Relaxed structures from a DFT study of these cases:
- an O vacancy with added 2 F near the interface of monoclinic HfO2(001) on amorphous SiO2
- an O vacancy near the interface of monoclinic HfO2(001) on amorphous SiO2

They can include metastable forms and reference structures, such as a clean host or a free molecule. Learned potentials proposed many of the starting structures, and made any amorphous part.

A periodic cell (FHf50O178Si39, charge +1), relaxed in r2SCAN:
268
Lattice="11.4649 0 0 0.1224 11.5557 0 0 0 26.6217" pbc="T T T"
O 0.551 4.076 0.047
O 10.513 1.81 0.085
O 2.906 8.648 0.116
O 7.954 8.837 0.109
O 3.485 11.323 0.101
O 1.195 6.74 0.204
O 6.159 4.159 0.287
O 2.805 2.293 0.519
O 9.67 5.287 0.537
O 0.609 9.308 0.547
O 7.484 0.245 0.608
Hf 5.696 11.404 0.679
O 5.453 6.994 0.779
Hf 3.537 6.779 0.991
Hf 10.006 9.014 0.973
Hf 0.797 2.232 1.212
Hf 7.771 4.498 1.227
Hf 9.149 0.794 1.396
Hf 4.733 3.188 1.383
Hf 0.144 5.579 1.582
Hf 2.427 10.105 1.566
Hf 6.833 7.99 1.67
O 1.21 0.317 1.78
O 8.315 2.687 1.787
O 3.619 4.887 1.755
O 5.861 9.729 1.882
O 10.646 7.352 2.002
O 5.49 1.444 2.355
O 10.145 10.694 2.386
O 0.927 3.773 2.54
O 7.763 6.167 2.452
O 3.304 8.356 2.584
O 10.823 1.753 2.729
O 8.623 8.673 2.72
O 6.309 4.026 2.811
O 1.704 6.28 2.811
O 3.873 10.968 2.791
O 3.566 2.855 3.239
O 10.348 5.122 3.235
O 8.158 0.566 3.279
O 1.266 9.745 3.291
O 5.91 7.588 3.499
Hf 0.224 0.008 3.655
Hf 7.15 2.297 3.68
Hf 2.631 4.617 3.699
Hf 9.506 6.975 3.708
Hf 4.851 9.352 3.755
Hf 3.983 1.055 4.034
Hf 1.782 7.934 4.138
Hf 8.677 10.308 4.092
Hf 10.869 3.355 4.151
Hf 6.329 5.69 4.166
O 1.945 0.796 4.41
O 8.861 3.048 4.493
O 4.33 5.404 4.47
O 6.665 10.043 4.454
O 11.237 7.565 4.566
O 5.876 1.321 5.033
O 10.557 10.554 5.046
O 1.318 3.638 5.1
O 8.229 5.933 5.11
O 3.659 8.254 5.168
O 11.154 1.473 5.335
O 6.605 3.787 5.379
O 2.069 6.081 5.416
O 8.955 8.392 5.373
O 4.382 10.727 5.357
O 3.602 2.042 5.915
O 1.372 8.966 5.942
O 8.288 11.303 5.927
O 10.504 4.383 5.961
O 5.965 6.592 6.054
Hf 1.597 1.742 6.286
Hf 8.484 4.063 6.34
Hf 10.854 8.626 6.345
Hf 6.289 10.967 6.298
Hf 3.936 6.365 6.375
Hf 9.909 0.424 6.708
Hf 5.326 2.757 6.712
Hf 0.776 5.069 6.783
Hf 7.705 7.353 6.783
Hf 3.117 9.661 6.75
O 2.132 11.445 7.043
O 8.968 2.24 7.125
O 4.364 4.537 7.135
O 6.714 9.129 7.101
O 11.316 6.86 7.236
O 6.214 1.054 7.658
O 1.655 3.359 7.711
O 10.885 10.283 7.654
O 8.575 5.661 7.762
O 4.004 7.959 7.775
O 4.782 10.527 7.938
O 0.099 1.299 7.951
O 7.016 3.635 7.988
O 2.444 5.926 8.045
O 9.352 8.203 8.038
O 8.829 0.089 8.524
O 4.288 2.442 8.547
O 2.017 9.311 8.538
O 11.156 4.716 8.627
O 6.667 7.044 8.688
Hf 7.907 1.88 8.899
Hf 5.667 8.814 8.944
Hf 1.082 11.123 8.881
Hf 3.323 4.213 8.97
Hf 10.228 6.52 9.068
Hf 4.7 0.605 9.283
Hf 0.157 2.901 9.368
Hf 7.096 5.212 9.425
Hf 9.381 9.841 9.36
Hf 2.487 7.548 9.452
O 2.699 0.274 9.661
O 7.392 9.552 9.726
O 9.633 2.447 9.866
O 5.086 4.906 9.862
O 0.517 7.117 9.933
O 11.264 10.125 10.226
O 6.585 0.848 10.256
O 2.023 3.18 10.301
O 8.957 5.386 10.387
O 4.416 7.746 10.406
O 7.322 3.301 10.528
O 5.133 10.238 10.513
O 0.454 1 10.551
O 2.818 5.611 10.641
O 9.671 7.931 10.741
O 4.309 1.617 11.08
O 2.1 8.828 11.142
O 8.967 10.969 11.142
O 11.252 3.867 11.27
Hf 2.308 1.219 11.526
O 6.708 6.122 11.525
Hf 9.204 3.636 11.579
Hf 4.706 5.925 11.639
Hf 7.053 10.489 11.597
Hf 11.548 8.283 11.719
Hf 10.621 0.012 11.845
Hf 6.121 2.215 11.796
Hf 3.875 9.459 11.911
Hf 1.557 4.594 12.013
O 3.004 11.127 12.33
Hf 8.394 7.043 12.373
O 7.492 8.772 12.364
O 4.988 3.867 12.493
O 1.459 6.932 12.581
O 10.972 9.863 12.735
O 9.634 1.675 12.803
O 2.519 2.901 12.841
O 7.201 0.694 12.876
O 7.606 3.097 13.041
O 4.014 7.719 13.029
O 9.35 4.973 13.055
O 5.441 10.531 13.078
O 0.693 0.664 13.162
O 10.472 7.111 13.195
O 3.263 5.41 13.269
O 4.751 1.612 13.613
Si 3.973 3.116 13.552
O 0.492 4.869 13.649
Si 2.714 6.903 13.618
Si 8.241 1.73 13.651
Si 10.565 5.611 13.935
Si 5.015 0.065 14.244
O 1.572 9.836 14.286
O 8.056 6.946 14.353
Si 0.825 11.31 14.495
O 3.826 3.553 15.054
O 2.281 7.422 15.089
O 3.913 11.037 15.078
O 10.781 11.059 15.097
O 8.191 1.704 15.272
O 6.132 0.271 15.373
O 10.326 5.323 15.509
O 8.953 9.139 15.507
Si 1.594 8.82 15.569
O 1.528 0.437 15.731
Si 8.23 7.691 15.765
O 11.512 8.679 16.001
Si 10.323 9.798 16.03
Si 6.853 1.44 16.211
O 5.977 2.806 16.343
Si 2.91 11.146 16.327
O 6.781 7.877 16.428
Si 4.583 3.637 16.469
O 2.446 9.623 16.703
O 4.779 5.208 16.761
Si 10.251 5.836 17.044
O 9.075 6.938 16.954
O 0.221 6.471 17.427
O 3.542 3.014 17.523
O 10.127 10.319 17.532
O 3.449 0.366 17.567
O 7.088 0.879 17.701
O 4.581 7.75 17.666
Si 6.089 8.361 17.791
O 6.294 9.954 17.831
Si 4.236 6.184 17.943
O 2.662 6.003 18.147
O 9.992 4.722 18.23
Si 3.076 1.733 18.372
O 1.49 1.72 18.649
Si 1.204 6.383 18.696
Si 6.92 11.167 18.696
Si 9.948 10.646 19.102
O 6.676 7.763 19.195
O 5.04 5.702 19.258
O 10.723 0.404 19.403
O 1.206 7.815 19.434
O 8.361 10.871 19.373
O 3.918 1.801 19.732
Si 10.719 4.421 19.685
O 0.656 5.237 19.696
Si 0.38 1.491 19.809
O 5.808 11.406 19.837
O 11.032 2.865 19.957
Si 6.201 6.48 20.064
O 10.491 9.485 20.072
O 7.456 5.508 20.309
O 2.017 10.139 20.476
Si 4.79 0.864 20.709
Si 1.743 8.562 20.738
O 9.842 4.881 20.963
F 3.156 7.913 21.044
O 1.164 0.999 21.157
O 5.895 1.756 21.462
O 5.57 6.834 21.522
Si 8.366 5.048 21.563
Si 2.222 11.296 21.611
O 3.683 0.137 21.67
O 5.232 4.212 21.976
O 7.772 3.63 22.147
O 0.835 8.39 22.069
Si 6.275 3.031 22.356
Si 5.067 5.715 22.572
O 8.328 6.2 22.728
O 1.696 10.662 23.031
O 3.575 5.848 23.124
Si 0.797 9.324 23.386
O 6.073 2.485 23.881
O 6.021 5.798 23.883
O 10.771 9.73 23.853
Si 7.404 6.589 24.015
O 10.2 0.641 24.294
O 7.108 8.15 24.275
O 11.27 2.956 24.409
O 1.72 4.688 24.356
O 8.304 10.39 24.475
O 3.558 1.429 24.593
Si 3.232 5.177 24.562
O 1.372 8.46 24.628
Si 9.85 10.706 24.744
O 10.711 5.474 24.755
Si 4.833 2.436 24.892
O 4.147 3.889 24.949
Si 0.345 4.34 25.055
Si 11.124 1.574 25.188
O 8.148 6.018 25.35
Si 7.294 9.409 25.287
O 1.158 1.052 25.679
O 3.443 6.213 25.737
O 5.97 10.21 25.713
Si 9.702 6.199 25.782
Si 2.789 1.088 25.98
O 10.162 7.71 26.006
Si 1.407 8.234 26.209
O 5.251 1.834 26.365
O 10.015 10.715 26.37

A periodic cell (FHf50O178Si39, charge +1), relaxed in r2SCAN:
268
Lattice="11.4649 0 0 0.1224 11.5557 0 0 0 26.6217" pbc="T T T"
O 10.529 1.855 0.109
O 0.584 4.094 0.05
O 2.911 8.654 0.107
O 7.966 8.837 0.107
O 3.479 11.334 0.083
O 1.194 6.751 0.2
O 6.198 4.171 0.302
O 2.821 2.308 0.507
O 9.684 5.309 0.519
O 0.615 9.332 0.524
O 7.479 0.255 0.63
Hf 5.706 11.406 0.685
O 5.479 7.014 0.772
Hf 3.567 6.788 0.973
Hf 10.024 9.026 0.98
Hf 0.819 2.243 1.223
Hf 7.802 4.498 1.244
Hf 9.154 0.794 1.404
Hf 4.763 3.201 1.375
Hf 0.163 5.593 1.578
Hf 2.438 10.114 1.553
Hf 6.85 7.995 1.676
O 1.223 0.326 1.78
O 8.341 2.692 1.814
O 3.644 4.899 1.757
O 5.883 9.733 1.894
O 10.66 7.363 2.006
O 5.502 1.458 2.361
O 10.161 10.697 2.409
O 0.939 3.784 2.544
O 7.78 6.173 2.464
O 3.318 8.367 2.578
O 10.846 1.755 2.744
O 8.642 8.678 2.724
O 6.327 4.029 2.823
O 1.716 6.284 2.811
O 3.891 10.977 2.776
O 3.567 2.855 3.228
O 10.35 5.119 3.227
O 8.169 0.563 3.289
O 1.275 9.745 3.276
O 5.921 7.586 3.505
Hf 0.236 0.007 3.655
Hf 7.165 2.297 3.683
Hf 2.646 4.619 3.692
Hf 9.517 6.974 3.707
Hf 4.863 9.353 3.748
Hf 3.998 1.061 4.024
Hf 1.797 7.939 4.126
Hf 8.694 10.307 4.096
Hf 10.881 3.359 4.15
Hf 6.342 5.692 4.17
O 1.962 0.788 4.414
O 8.877 3.039 4.511
O 4.345 5.396 4.477
O 6.681 10.037 4.458
O 11.252 7.555 4.568
O 5.887 1.315 5.036
O 1.329 3.636 5.101
O 8.243 5.928 5.122
O 10.572 10.551 5.056
O 3.671 8.246 5.165
O 11.171 1.469 5.347
O 6.62 3.78 5.389
O 2.081 6.078 5.413
O 8.969 8.386 5.373
O 4.392 10.723 5.35
O 3.616 2.046 5.908
O 1.382 8.978 5.92
O 8.302 11.301 5.935
O 10.515 4.389 5.961
O 5.977 6.583 6.063
Hf 1.614 1.734 6.283
Hf 8.499 4.054 6.344
Hf 10.871 8.621 6.337
Hf 6.302 10.959 6.291
Hf 3.947 6.355 6.372
Hf 9.926 0.415 6.712
Hf 5.339 2.745 6.711
Hf 3.125 9.652 6.739
Hf 0.791 5.062 6.777
Hf 7.722 7.343 6.783
O 8.996 2.239 7.143
O 4.376 4.524 7.138
O 6.726 9.115 7.098
O 2.158 11.446 7.055
O 11.335 6.857 7.242
O 6.229 1.045 7.66
O 1.663 3.351 7.711
O 10.897 10.272 7.658
O 8.592 5.647 7.785
O 4.017 7.953 7.774
O 4.797 10.515 7.933
O 0.116 1.281 7.97
O 7.029 3.622 7.998
O 2.457 5.915 8.037
O 9.364 8.193 8.027
O 8.844 0.081 8.528
O 4.287 2.418 8.548
O 2.008 9.288 8.501
O 11.162 4.7 8.629
O 6.68 7.029 8.693
Hf 7.927 1.866 8.9
Hf 5.68 8.8 8.934
Hf 1.099 11.1 8.88
Hf 3.324 4.196 8.956
Hf 10.246 6.514 9.059
Hf 4.721 0.584 9.273
Hf 0.166 2.886 9.37
Hf 7.108 5.198 9.428
Hf 2.5 7.548 9.44
Hf 9.392 9.824 9.353
O 2.723 0.215 9.688
O 7.401 9.546 9.716
O 9.646 2.425 9.895
O 5.094 4.878 9.856
O 0.537 7.096 9.934
O 11.273 10.116 10.228
O 6.598 0.831 10.251
O 2.033 3.156 10.3
O 8.966 5.4 10.442
O 4.434 7.716 10.405
O 7.341 3.288 10.539
O 5.143 10.218 10.514
O 0.479 0.981 10.582
O 2.817 5.597 10.63
O 9.689 7.938 10.702
O 4.325 1.571 11.087
O 2.123 8.84 11.095
O 8.972 10.953 11.146
O 11.256 3.864 11.259
Hf 2.342 1.158 11.53
O 6.706 6.098 11.504
Hf 9.221 3.626 11.6
Hf 4.707 5.907 11.607
Hf 7.062 10.459 11.592
Hf 0.125 8.287 11.691
Hf 6.137 2.192 11.785
Hf 10.747 11.541 11.843
Hf 3.865 9.443 11.895
Hf 1.574 4.553 11.994
Hf 8.409 7.016 12.301
O 7.53 8.747 12.347
O 2.975 11.085 12.416
O 4.986 3.812 12.486
O 1.45 6.959 12.644
O 10.994 9.845 12.75
O 9.63 1.643 12.83
O 2.51 2.852 12.833
O 7.191 0.67 12.888
O 4.012 7.732 13.049
O 7.597 3.078 13.052
O 9.386 4.904 13.138
O 10.461 7.083 13.113
O 5.456 10.485 13.09
O 0.639 0.587 13.244
O 3.285 5.39 13.232
Si 3.968 3.054 13.529
O 4.707 1.543 13.629
O 0.516 4.784 13.631
Si 2.733 6.871 13.6
Si 8.227 1.709 13.655
Si 10.644 5.616 13.876
Si 4.987 0.001 14.249
O 7.975 6.884 14.284
O 1.47 9.652 14.384
Si 0.791 11.181 14.516
O 3.821 3.523 15.023
O 3.909 10.891 15.094
O 2.368 7.293 15.155
O 10.789 10.875 15.207
O 8.156 1.675 15.282
O 6.068 0.262 15.412
O 10.584 5.624 15.506
Si 1.717 8.673 15.632
O 8.931 8.999 15.554
O 1.512 0.306 15.744
Si 8.067 7.593 15.692
O 11.495 8.392 16.079
Si 10.222 9.706 16.124
Si 6.819 1.429 16.225
O 6.638 7.909 16.334
Si 2.917 11.07 16.342
O 5.949 2.804 16.387
Si 4.538 3.624 16.447
O 4.642 5.214 16.72
O 2.422 9.546 16.783
O 8.812 6.777 16.915
Si 10.288 6.162 16.972
O 11.401 7.462 17.239
O 3.485 2.987 17.481
O 3.466 0.32 17.552
O 10.171 10.113 17.643
O 7.114 0.853 17.707
O 4.537 7.759 17.691
Si 6.053 8.361 17.764
O 6.306 9.945 17.835
Si 4.2 6.184 17.94
Si 3.075 1.698 18.34
O 10.525 5.21 18.253
O 2.618 6.099 18.284
O 1.493 1.64 18.605
Si 6.938 11.149 18.712
O 6.693 7.729 19.125
O 5.092 5.653 19.179
Si 9.966 10.665 19.16
O 10.646 0.495 19.318
O 8.374 10.802 19.394
O 1.014 7.798 19.596
Si 0.344 1.539 19.742
O 3.941 1.805 19.679
Si 10.933 4.577 19.738
Si 1.855 6.431 19.674
O 11.078 2.977 19.758
O 5.823 11.399 19.846
Si 6.224 6.45 20.012
O 0.907 5.211 20.09
O 10.621 9.575 20.149
O 7.492 5.497 20.252
O 1.751 10.185 20.451
Si 0.62 9.016 20.567
Si 4.763 0.852 20.687
F 2.948 6.642 20.779
O 9.882 4.93 20.905
O 1.079 1.072 21.132
O 5.84 1.745 21.479
Si 8.395 5.047 21.518
O 5.572 6.828 21.453
O 3.593 0.097 21.551
Si 2.114 11.329 21.569
O 5.261 4.223 21.943
O 7.792 3.621 22.081
O 0.567 8.506 22.1
Si 6.285 3.031 22.34
Si 5.094 5.725 22.547
O 8.361 6.214 22.661
O 1.642 10.708 23.012
O 3.625 5.855 23.143
Si 0.747 9.387 23.447
O 6.08 5.822 23.826
O 6.104 2.499 23.869
Si 7.458 6.617 23.97
O 10.764 9.817 23.985
O 7.162 8.178 24.24
O 10.149 0.72 24.34
O 11.274 3.001 24.413
O 1.774 4.668 24.354
O 8.281 10.447 24.517
O 3.575 1.448 24.579
Si 3.28 5.181 24.579
O 1.385 8.473 24.61
O 10.78 5.525 24.754
Si 9.808 10.794 24.824
Si 4.864 2.438 24.892
O 4.207 3.901 24.955
Si 0.392 4.369 25.061
Si 11.124 1.629 25.208
O 8.207 6.033 25.284
Si 7.293 9.415 25.298
O 1.162 1.082 25.663
O 3.477 6.227 25.735
O 5.954 10.185 25.726
Si 9.741 6.227 25.769
Si 2.798 1.107 25.967
O 10.182 7.741 26.005
Si 1.41 8.239 26.205
O 5.271 1.831 26.359
O 9.99 10.789 26.44

A periodic cell (FHf50O178Si39, charge -1), relaxed in r2SCAN:
268
Lattice="11.4649 0 0 0.1224 11.5557 0 0 0 26.6217" pbc="T T T"
O 0.497 4.058 0.047
O 10.451 1.805 0.089
O 2.84 8.635 0.086
O 7.902 8.818 0.114
O 3.412 11.303 0.097
O 1.142 6.721 0.204
O 6.1 4.154 0.304
O 2.745 2.272 0.538
O 9.624 5.265 0.549
O 0.548 9.294 0.522
O 7.41 0.226 0.63
O 5.428 6.999 0.747
Hf 5.634 11.38 0.682
Hf 3.515 6.77 0.922
Hf 9.955 8.999 0.97
Hf 0.74 2.216 1.209
Hf 7.716 4.481 1.225
Hf 9.086 0.769 1.391
Hf 4.683 3.179 1.386
Hf 2.37 10.084 1.546
Hf 0.106 5.569 1.578
O 3.566 4.895 1.743
Hf 6.792 7.973 1.674
O 1.148 0.294 1.772
O 8.266 2.673 1.792
O 5.824 9.71 1.896
O 10.602 7.34 2.004
O 5.442 1.438 2.381
O 10.098 10.678 2.398
O 0.886 3.758 2.538
O 7.72 6.152 2.456
O 3.26 8.342 2.563
O 10.779 1.74 2.733
O 8.583 8.658 2.722
O 6.266 4.016 2.819
O 1.638 6.264 2.829
O 3.828 10.958 2.771
O 3.521 2.853 3.24
O 10.31 5.11 3.241
O 8.117 0.552 3.287
O 1.222 9.729 3.28
O 5.862 7.569 3.498
Hf 0.307 11.552 3.648
Hf 7.114 2.287 3.677
Hf 2.592 4.615 3.694
Hf 9.472 6.962 3.706
Hf 4.809 9.341 3.742
Hf 3.952 1.045 4.023
Hf 10.836 3.345 4.148
Hf 1.749 7.923 4.127
Hf 8.643 10.293 4.092
Hf 6.293 5.677 4.167
O 1.91 0.787 4.398
O 8.829 3.041 4.491
O 4.295 5.386 4.473
O 6.629 10.026 4.45
O 11.203 7.553 4.563
O 5.845 1.306 5.035
O 10.525 10.541 5.044
O 1.288 3.629 5.1
O 8.198 5.919 5.112
O 3.626 8.239 5.158
O 11.125 1.461 5.33
O 4.347 10.718 5.341
O 6.575 3.774 5.377
O 2.041 6.072 5.421
O 8.925 8.378 5.37
O 3.573 2.036 5.904
O 1.342 8.96 5.925
O 8.259 11.282 5.93
O 10.479 4.369 5.964
O 5.937 6.577 6.055
Hf 1.569 1.732 6.278
Hf 8.457 4.051 6.338
Hf 10.828 8.613 6.338
Hf 6.256 10.953 6.29
Hf 3.907 6.348 6.379
Hf 9.884 0.408 6.704
Hf 5.298 2.742 6.709
Hf 3.088 9.643 6.74
Hf 0.754 5.055 6.788
Hf 7.681 7.337 6.783
O 2.116 11.437 7.027
O 8.94 2.224 7.108
O 4.348 4.527 7.141
O 6.688 9.11 7.087
O 11.3 6.851 7.23
O 6.193 1.043 7.648
O 10.866 10.269 7.641
O 1.64 3.346 7.713
O 8.561 5.646 7.763
O 3.989 7.947 7.765
O 0.083 1.289 7.938
O 4.763 10.515 7.922
O 6.998 3.626 7.981
O 9.334 8.188 8.026
O 2.432 5.91 8.052
O 8.822 0.083 8.521
O 4.264 2.429 8.535
O 2.001 9.296 8.514
O 11.146 4.71 8.624
O 6.652 7.029 8.685
Hf 7.897 1.873 8.893
Hf 5.651 8.802 8.937
Hf 1.078 11.115 8.869
Hf 3.312 4.205 8.985
Hf 10.22 6.516 9.069
Hf 4.689 0.594 9.275
Hf 0.155 2.893 9.369
Hf 7.088 5.2 9.43
Hf 9.376 9.825 9.351
Hf 2.488 7.55 9.462
O 2.693 0.255 9.656
O 7.381 9.543 9.699
O 9.625 2.465 9.835
O 5.085 4.876 9.875
O 0.521 7.099 9.919
O 6.574 0.837 10.234
O 11.261 10.123 10.196
O 2.019 3.169 10.313
O 8.952 5.384 10.388
O 4.426 7.725 10.393
O 0.451 0.994 10.53
O 7.317 3.291 10.51
O 5.119 10.225 10.497
O 2.826 5.591 10.658
O 9.682 7.919 10.724
O 4.303 1.628 11.055
O 2.107 8.825 11.12
O 8.968 10.943 11.125
O 11.25 3.874 11.255
Hf 2.307 1.21 11.531
O 6.707 6.102 11.538
Hf 9.21 3.647 11.57
Hf 7.049 10.466 11.577
Hf 4.704 5.897 11.658
Hf 0.108 8.237 11.717
Hf 6.11 2.202 11.78
Hf 10.756 11.519 11.816
Hf 3.858 9.451 11.903
Hf 1.551 4.575 12.059
O 7.507 8.761 12.344
O 3.036 11.138 12.33
Hf 8.394 7.037 12.408
O 4.998 3.842 12.54
O 1.458 6.855 12.581
O 9.653 1.672 12.71
O 10.994 9.823 12.706
O 7.216 0.682 12.819
O 2.54 2.877 12.877
O 7.614 3.086 12.995
O 4.008 7.68 12.996
O 0.712 0.655 13.11
O 9.338 4.945 13.101
O 5.467 10.495 13.06
O 10.473 7.071 13.17
O 3.276 5.367 13.315
O 4.764 1.56 13.592
Si 8.271 1.716 13.567
Si 3.993 3.071 13.605
Si 2.712 6.867 13.603
O 0.453 4.766 13.668
Si 10.576 5.589 13.954
Si 5.046 0.018 14.236
O 1.623 9.821 14.228
O 8.047 6.987 14.383
Si 0.878 11.301 14.442
O 10.837 11.069 15.04
O 3.9 3.41 15.144
O 2.299 7.401 15.071
O 3.981 10.949 15.094
O 8.277 1.701 15.169
O 6.198 0.245 15.319
Si 1.589 8.797 15.507
O 8.95 9.211 15.475
O 10.408 5.446 15.557
O 1.604 0.433 15.652
Si 8.222 7.772 15.775
O 11.49 8.632 15.841
Si 10.358 9.81 15.964
Si 7.007 1.356 16.161
Si 2.932 11.102 16.306
O 6.09 2.688 16.431
O 6.794 8.007 16.463
Si 4.673 3.503 16.569
O 2.391 9.598 16.673
O 4.798 5.104 16.801
O 9.077 7.033 16.967
Si 10.28 5.963 17.088
O 7.561 0.631 17.461
O 10.296 10.284 17.481
O 3.454 0.272 17.563
O 0.201 6.653 17.569
O 3.712 2.876 17.688
O 4.614 7.694 17.674
Si 4.234 6.13 17.939
Si 6.095 8.378 17.868
O 2.645 5.996 18.128
O 6.261 9.962 18.059
O 10.005 4.819 18.239
Si 3.153 1.578 18.495
O 1.546 1.683 18.684
Si 7.134 11.212 18.674
Si 1.244 6.443 18.788
Si 10.102 10.6 19.046
O 6.688 7.66 19.213
O 4.993 5.64 19.276
O 10.74 0.424 19.36
O 8.516 10.658 19.361
O 6.074 0.563 19.544
O 1.433 7.803 19.623
Si 10.716 4.449 19.687
Si 0.387 1.502 19.809
O 0.638 5.293 19.752
O 3.86 1.425 19.889
O 11.044 2.896 19.869
O 10.82 9.425 19.908
Si 6.165 6.401 20.078
O 7.397 5.407 20.343
Si 0.798 8.988 20.51
O 1.848 10.22 20.551
Si 4.905 0.5 20.826
O 9.801 4.835 20.972
F 5.435 10.491 21.055
O 1.039 1.067 21.236
O 5.486 6.756 21.518
Si 8.319 4.935 21.583
Si 2.127 11.368 21.709
O 5.797 1.528 21.762
O 3.527 0.192 21.896
O 5.244 4.109 21.991
O 0.561 8.485 22.045
O 7.75 3.504 22.149
Si 6.246 2.89 22.413
Si 5.032 5.608 22.565
O 8.264 6.096 22.75
O 3.527 5.733 23.082
O 1.496 10.703 23.101
Si 0.654 9.342 23.411
O 5.95 5.769 23.897
O 6.094 2.559 24.017
Si 7.344 6.537 24.024
O 10.637 9.699 23.953
O 10.112 0.64 24.318
O 7.088 8.11 24.279
O 11.203 2.947 24.409
O 1.659 4.678 24.363
O 8.192 10.413 24.518
O 3.522 1.427 24.614
Si 3.182 5.148 24.556
O 1.271 8.414 24.597
O 10.649 5.458 24.761
Si 9.736 10.722 24.792
Si 4.795 2.431 24.933
O 4.071 3.868 25.018
Si 0.287 4.326 25.055
Si 11.062 1.568 25.191
Si 7.215 9.375 25.296
O 8.085 5.977 25.372
O 1.1 1.06 25.685
O 3.409 6.236 25.677
O 5.879 10.144 25.745
Si 9.642 6.175 25.794
Si 2.736 1.08 25.982
O 10.097 7.684 26.021
Si 1.338 8.208 26.185
O 5.185 1.806 26.409
O 9.922 10.736 26.415
